Relaxed structures from a DFT study of CH2N adsorbed on Al/Ni-terminated NiAl(110)

They can include metastable forms and reference structures, such as a clean host or a free molecule. Learned potentials proposed many of the starting structures, and made any amorphous part.

A slab (Al32CH2NNi32), relaxed in rev-vdW-DF2 with the first 32 atoms held:
68
Lattice="9.9787 0 0 -3.3262 9.408 0 0 0 22.5" pbc="T T F"
Ni 0 0 6
Al 2.495 0 6
Ni 4.989 0 6
Al 7.484 0 6
Al -0.832 2.352 6
Ni 1.663 2.352 6
Al 4.158 2.352 6
Ni 6.652 2.352 6
Ni -1.663 4.704 6
Al 0.832 4.704 6
Ni 3.326 4.704 6
Al 5.821 4.704 6
Al -2.495 7.056 6
Ni 0 7.056 6
Al 2.495 7.056 6
Ni 4.989 7.056 6
Al 0.832 1.176 8.037
Ni 3.326 1.176 8.037
Al 5.821 1.176 8.037
Ni 8.316 1.176 8.037
Ni 0 3.528 8.037
Al 2.495 3.528 8.037
Ni 4.989 3.528 8.037
Al 7.484 3.528 8.037
Al -0.832 5.88 8.037
Ni 1.663 5.88 8.037
Al 4.158 5.88 8.037
Ni 6.653 5.88 8.037
Ni -1.663 8.232 8.037
Al 0.832 8.232 8.037
Ni 3.326 8.232 8.037
Al 5.821 8.232 8.037
Ni 4.976 0.024 10.046
Al 9.14 2.345 10.033
Ni 6.634 2.364 10.036
Al 0.813 4.713 10.05
Ni 8.314 4.7 10.03
Ni 0.004 7.058 10.03
Al 2.496 7.07 10.032
Ni 4.988 7.059 10.02
Al 4.165 9.404 10.042
Ni 6.649 9.402 10.015
Al 2.495 0.007 10.081
Ni 1.688 2.363 10.088
Al 4.147 2.36 10.076
Ni 3.305 4.69 10.073
Al 5.809 4.7 10.084
Al -2.494 7.054 10.05
Ni 8.328 1.172 11.973
Ni -0.064 3.509 11.96
Ni 1.665 5.944 11.956
Ni 6.666 5.908 11.985
Ni -1.689 8.211 11.985
Ni 3.328 8.222 11.972
Ni 3.309 1.111 12.11
Al 5.907 1.128 12.079
Al 0.787 1.153 12.111
Ni 5.07 3.475 12.083
Al 4.171 5.903 12.124
Al 7.486 3.535 12.169
Al 2.328 3.649 12.184
Al -0.83 5.88 12.167
Al 0.822 8.227 12.162
Al 5.814 8.229 12.165
N 3.646 2.799 13.213
C 3.567 1.797 14.102
H 4.476 1.416 14.585
H 2.631 1.63 14.652

A slab (Al32CH2NNi32), relaxed in rev-vdW-DF2 with the first 32 atoms held:
68
Lattice="9.9787 0 0 -3.3262 9.408 0 0 0 22.5" pbc="T T F"
Ni 0 0 6
Al 2.495 0 6
Ni 4.989 0 6
Al 7.484 0 6
Al -0.832 2.352 6
Ni 1.663 2.352 6
Al 4.158 2.352 6
Ni 6.652 2.352 6
Ni -1.663 4.704 6
Al 0.832 4.704 6
Ni 3.326 4.704 6
Al 5.821 4.704 6
Al -2.495 7.056 6
Ni 0 7.056 6
Al 2.495 7.056 6
Ni 4.989 7.056 6
Al 0.832 1.176 8.037
Ni 3.326 1.176 8.037
Al 5.821 1.176 8.037
Ni 8.316 1.176 8.037
Ni 0 3.528 8.037
Al 2.495 3.528 8.037
Ni 4.989 3.528 8.037
Al 7.484 3.528 8.037
Al -0.832 5.88 8.037
Ni 1.663 5.88 8.037
Al 4.158 5.88 8.037
Ni 6.653 5.88 8.037
Ni -1.663 8.232 8.037
Al 0.832 8.232 8.037
Ni 3.326 8.232 8.037
Al 5.821 8.232 8.037
Al 7.49 0.014 10.029
Ni 9.967 0.008 10.02
Ni 1.657 2.339 10.016
Al 9.136 2.341 10.029
Ni 6.65 2.354 10.033
Al -2.489 7.051 10.043
Ni 4.999 7.066 10.016
Al -0.826 9.404 10.043
Al 4.159 2.353 10.051
Ni -1.649 4.699 10.055
Al 0.829 4.706 10.078
Ni 3.304 4.72 10.083
Al 5.821 4.703 10.051
Ni 0.005 7.052 10.078
Al 2.492 7.058 10.078
Ni 1.672 9.396 10.056
Ni -0.039 3.449 11.939
Ni -1.724 8.275 11.915
Ni 3.389 8.296 11.938
Ni 3.338 1.166 11.977
Ni 8.319 1.175 11.973
Ni 5.017 3.509 11.979
Ni 6.666 5.873 11.977
Al 2.515 3.457 12.14
Ni 1.807 5.778 12.063
Al 4.231 5.884 12.141
Al 0.834 1.172 12.172
Al 5.83 1.173 12.187
Al 7.491 3.52 12.187
Al -0.864 5.89 12.215
Al 5.826 8.231 12.172
Al 0.811 8.26 12.214
N 0.543 6.673 13.301
C 1.435 6.041 14.103
H 1.149 5.1 14.586
H 2.228 6.623 14.587

A slab (Al32CH2NNi32), relaxed in rev-vdW-DF2 with the first 32 atoms held:
68
Lattice="9.9787 0 0 -3.3262 9.408 0 0 0 22.5" pbc="T T F"
Ni 0 0 6
Al 2.495 0 6
Ni 4.989 0 6
Al 7.484 0 6
Al -0.832 2.352 6
Ni 1.663 2.352 6
Al 4.158 2.352 6
Ni 6.652 2.352 6
Ni -1.663 4.704 6
Al 0.832 4.704 6
Ni 3.326 4.704 6
Al 5.821 4.704 6
Al -2.495 7.056 6
Ni 0 7.056 6
Al 2.495 7.056 6
Ni 4.989 7.056 6
Al 0.832 1.176 8.037
Ni 3.326 1.176 8.037
Al 5.821 1.176 8.037
Ni 8.316 1.176 8.037
Ni 0 3.528 8.037
Al 2.495 3.528 8.037
Ni 4.989 3.528 8.037
Al 7.484 3.528 8.037
Al -0.832 5.88 8.037
Ni 1.663 5.88 8.037
Al 4.158 5.88 8.037
Ni 6.653 5.88 8.037
Ni -1.663 8.232 8.037
Al 0.832 8.232 8.037
Ni 3.326 8.232 8.037
Al 5.821 8.232 8.037
Al 2.499 0.012 10.036
Ni 1.675 2.376 10.012
Al 4.169 2.356 10.05
Ni -1.659 4.704 10.026
Al 0.831 4.711 10.049
Ni 3.334 4.703 10.027
Al 5.822 4.695 10.046
Al 2.48 7.037 10.029
Ni -0.004 7.063 10.032
Ni 1.664 9.403 10.019
Al -0.826 2.341 10.082
Ni 6.685 2.331 10.07
Al -2.491 7.043 10.053
Ni 4.983 7.072 10.073
Al 4.168 9.407 10.085
Ni 6.644 9.379 10.081
Ni 3.232 8.158 11.931
Ni -1.643 8.255 11.942
Ni 3.325 1.191 11.974
Ni 4.989 3.535 11.982
Ni 0.03 3.567 11.977
Ni 6.651 5.836 11.976
Ni 1.652 5.877 11.982
Al 0.868 1.214 12.084
Al 5.769 1.18 12.123
Ni 8.242 1.22 12.091
Al 2.502 3.539 12.17
Al 7.493 3.544 12.16
Al -0.839 5.893 12.166
Al 4.149 5.863 12.167
Al 5.882 8.138 12.213
Al 0.808 8.236 12.169
N 8.662 0 13.52
C 8.568 0.059 14.795
H 8.192 0.958 15.304
H 5.539 8.615 15.426
